Relaxed structures: P63/m Si3N4(10-10) on P21/c Ba2TiO4(001)

2 cells of Si3N4(10-10) on 1 of Ba2TiO4(001), with [0001] along [100]; the film is strained by +5.0% and +0.7% in the plane and −1.7% along its normal. The learned potential PET-MAD placed the film on the substrate, for up to three pairs of terminations. DFT then relaxed up to 6 Å on each side of the interface, with the rest of the substrate held and the rest of the film rigid, and the same atoms of each slab alone.

The interface (16 Ba, 48 N, 32 O, 36 Si and 8 Ti atoms), relaxed in r2SCAN+rVV10:
140
Lattice="6.0955 0 0 0 7.6536 0 0 0 53.76" pbc="T T F"
Ba 0.071 3.525 7.348
O 4.514 1.7 7.756
O 1.508 1.336 7.868
O 2.599 3.996 8.367
O 5.449 5.918 8.433
Ti 2.957 2.198 8.488
Ba 2.853 6.546 8.559
Ba 5.88 1.068 10.024
O 0.004 3.618 10.03
Ti 5.776 5.392 10.116
O 3.131 1.499 10.185
O 1.185 6.275 10.684
O 4.338 5.856 11.146
Ba 2.499 3.822 11.411
Ba 2.732 0.004 12.484
O 0.939 2.032 12.606
O 4.091 2.486 13.111
Ti 5.623 1.687 13.697
Ba 5.456 5.032 13.771
O 2.043 5.209 13.792
O 5.345 7.57 13.853
O 2.628 0.083 15.274
O 5.93 2.444 15.335
Ba 2.517 2.622 15.356
Ti 2.35 5.966 15.43
O 3.882 5.168 16.017
O 0.938 5.622 16.522
Ba 5.24 7.65 16.643
Ba 5.467 3.823 17.723
O 3.674 1.795 17.845
O 0.73 1.341 18.35
Ti 2.262 2.139 18.936
O 4.778 6.271 19.031
Ba 2.096 6.448 19.01
O 1.984 3.91 19.093
O 5.362 3.744 20.513
Ba 5.252 1.205 20.596
O 2.569 1.383 20.575
Ti 5.085 5.514 20.669
O 0.521 6.312 21.256
O 3.673 5.859 21.761
Ba 1.88 3.83 21.883
O 0.329 1.937 22.947
Ba 2.145 0.067 22.971
O 3.59 2.494 23.319
Ti 5.015 1.715 24.049
Ba 4.716 5.055 24.374
O 4.62 7.627 24.41
O 1.857 5.329 24.576
O 5.219 2.64 25.629
O 1.772 0.252 25.871
Ti 1.856 6.167 26.133
Ba 1.352 2.726 26.693
O 3.466 5.582 27.009
Ba 4.252 0.648 27.054
O 0.443 5.435 27.087
Si 3.594 5.565 28.71
Si 0.535 5.596 28.761
N 2.192 1.587 29.038
N 5.269 1.576 29.128
N 2.079 6.4 29.103
N 5.107 6.406 29.125
N 0.617 3.966 29.313
N 3.65 3.96 29.286
Si 2.154 3.095 29.797
Si 5.187 3.11 29.772
Si 5.179 0.244 30.15
Si 2.116 0.255 30.077
N 0.611 0.13 31.034
N 3.635 0.153 31.03
N 2.129 3.055 31.521
N 5.17 3.08 31.513
Si 0.598 3.025 32.42
Si 3.654 3.024 32.425
Si 0.606 0.01 32.764
Si 3.644 0.014 32.758
N 2.127 6.855 33.199
N 5.173 6.854 33.185
N 0.6 1.618 33.436
N 3.652 1.617 33.439
N 0.604 4.463 33.395
N 3.649 4.463 33.399
Si 2.127 5.25 33.864
Si 5.175 5.25 33.864
Si 0.599 1.815 35.164
Si 3.647 1.815 35.164
N 2.124 2.601 35.64
N 5.171 2.601 35.64
N 2.127 5.442 35.584
N 5.175 5.442 35.584
N 0.602 0.202 35.83
N 3.649 0.202 35.83
Si 2.125 7.039 36.255
Si 5.173 7.039 36.255
Si 2.126 4.044 36.609
Si 5.173 4.044 36.609
N 0.602 4.021 37.516
N 3.65 4.021 37.516
N 2.126 6.868 37.978
N 5.174 6.868 37.978
Si 0.602 6.845 38.883
Si 3.65 6.845 38.883
Si 0.602 3.85 39.238
Si 3.649 3.85 39.238
N 2.125 3.03 39.654
N 5.173 3.03 39.654
N 0.603 0.635 39.853
N 3.651 0.635 39.853
N 0.6 5.449 39.913
N 3.648 5.449 39.913
Si 2.127 1.423 40.334
Si 5.175 1.423 40.334
Si 0.599 5.641 41.634
Si 3.647 5.641 41.634
N 2.124 6.42 42.046
N 5.172 6.42 42.046
N 2.126 1.654 42.067
N 5.174 1.654 42.067
N 0.6 4.067 42.402
N 3.648 4.067 42.402
Si 2.124 3.233 42.8
Si 5.172 3.233 42.8
Si 2.122 0.195 43.012
Si 5.17 0.195 43.012
N 0.598 0.129 43.854
N 3.646 0.129 43.854
N 2.123 3.127 44.598
N 5.171 3.127 44.598
Si 0.6 2.584 45.553
Si 3.647 2.584 45.553
Si 0.598 7.416 45.57
Si 3.646 7.416 45.57
N 2.121 6.436 45.768
N 5.169 6.436 45.768
Si 2.122 4.751 45.92
Si 5.17 4.751 45.92
N 0.598 1.196 46.37
N 3.646 1.196 46.37
N 0.599 4.142 46.419
N 3.647 4.142 46.419

The strained slab of P63/m Si3N4(10-10) alone (48 N and 36 Si atoms), relaxed in r2SCAN+rVV10:
84
Lattice="6.0955 0 0 0 7.6536 0 0 0 30.72" pbc="T T F"
N 2.126 2.035 6.736
N 5.174 2.035 6.736
N 2.127 6.753 6.686
N 5.174 6.753 6.686
Si 0.603 6.125 7.155
Si 3.65 6.125 7.155
N 0.603 4.451 7.339
N 3.651 4.451 7.339
Si 2.126 3.467 7.527
Si 5.174 3.467 7.527
Si 2.127 0.655 7.564
Si 5.174 0.655 7.564
N 0.603 0.122 8.511
N 3.651 0.122 8.511
N 2.127 3.107 9.248
N 5.175 3.107 9.249
Si 0.603 3.037 10.09
Si 3.651 3.037 10.091
Si 0.603 0.005 10.303
Si 3.651 0.005 10.303
N 2.127 6.822 10.706
N 5.175 6.822 10.706
N 0.602 1.581 11.043
N 3.65 1.581 11.043
N 0.604 4.463 11.069
N 3.652 4.463 11.069
Si 2.128 5.246 11.474
Si 5.176 5.246 11.474
Si 0.601 1.811 12.774
Si 3.648 1.811 12.774
N 2.128 5.438 13.194
N 5.176 5.438 13.194
N 2.125 2.597 13.251
N 5.173 2.597 13.251
N 0.603 0.198 13.44
N 3.651 0.198 13.44
Si 2.126 7.035 13.865
Si 5.174 7.035 13.865
Si 2.127 4.04 14.219
Si 5.175 4.04 14.219
N 0.603 4.017 15.126
N 3.651 4.017 15.126
N 2.127 6.864 15.588
N 5.175 6.864 15.588
Si 0.603 6.841 16.493
Si 3.651 6.841 16.493
Si 0.603 3.847 16.848
Si 3.651 3.847 16.848
N 2.127 3.026 17.264
N 5.174 3.026 17.264
N 0.604 0.631 17.463
N 3.652 0.631 17.463
N 0.602 5.445 17.523
N 3.649 5.445 17.523
Si 2.128 1.419 17.944
Si 5.176 1.419 17.944
Si 0.601 5.638 19.244
Si 3.648 5.638 19.244
N 2.127 1.65 19.678
N 5.175 1.65 19.678
N 2.125 6.416 19.656
N 5.173 6.416 19.656
N 0.602 4.063 20.012
N 3.649 4.063 20.012
Si 2.125 3.229 20.41
Si 5.173 3.229 20.41
Si 2.123 0.191 20.623
Si 5.171 0.191 20.623
N 0.599 0.125 21.465
N 3.647 0.125 21.465
N 2.124 3.123 22.208
N 5.172 3.123 22.208
Si 0.601 2.58 23.164
Si 3.649 2.58 23.164
Si 0.6 7.412 23.18
Si 3.647 7.412 23.18
N 2.123 6.432 23.379
N 5.17 6.432 23.379
Si 2.123 4.747 23.531
Si 5.171 4.747 23.531
N 0.6 1.192 23.981
N 3.648 1.192 23.981
N 0.6 4.138 24.03
N 3.648 4.138 24.03
